BaAl3GaO7 (P63)

BaAl3GaO7 was modelled from BaGa4O7 (P63/m; itself a constructed crystal) by replacing 75% of the Ga by Al in an ordered pattern.

Structure relaxed by HSE06 in our DFT code. Also run on that structure: TPSS (VASP). Relaxed separately: r2SCAN (our DFT code) and the machine-learned potential MACE-MPA-0.

Computing times, on virtual CPUs of a shared AMD EPYC server
Method | k-points | One run
HSE06 (our DFT code) | 5×5×2 | 94 s on 2 CPUs
r2SCAN (our DFT code) | 5×5×2 | 58 s on 1 CPU
TPSS (VASP) | 5×5×2 | not given
MACE-MPA-0 | n/a | under 1 s on 1 CPU
One run is the wall time to compute the 24-atom cell from scratch, at fixed geometry with those k-points, plus any analysis of its bands, orbitals and charges, which differs between methods.

Hexagonal, P63 (No. 173), with a = 4.954 Å, c = 13.396 Å
O 2a (0, 0, 0.2500), 6c (0.3454, 0.0038, 0.0808), 6c (0.0166, 0.3508, 0.4196)
Al 2a (0, 0, 0.1174), 2a (0, 0, 0.3824), 2b (2/3, 1/3, 0.0061)
Ga 2b (2/3, 1/3, 0.4934)
Ba 2b (1/3, 2/3, 0.2493)

Ga has 6 O at 1.96 to 2.02 Å.

Property | HSE06 | r2SCAN | MACE-MPA-0 | TPSS
Band gap (eV) | 6.11 | 5.02 | n/a | 4.71
Formation energy (eV/atom) | −2.903 | −3.057 | −2.927 | n/a
Volume per atom (Å³) | 11.86 | 11.90 | 12.34 | n/a
Bulk modulus (GPa) | 163 | 164 | 145 | n/a
Harmonic-mean electron mass (m_e) | n/a | 0.426 | n/a | n/a
Harmonic-mean hole mass (m_e) | n/a | 3.41 | n/a | n/a
Shear modulus (GPa) | 87 | 87 | 75 | n/a
Debye temperature from elasticity (K) | 627 | 628 | 585 | n/a

In VASP, PBEsol gives a harmonic-mean hole mass of 3.38 m_e (while in our DFT code it gives 3.72 m_e).

At 0 K, PBEsol in our DFT code finds no imaginary vibration at the zone centre. Its HSE06 energy of mixing from BaGa4O7 and BaAl4O7 in the P63/m structure is +12 meV/atom.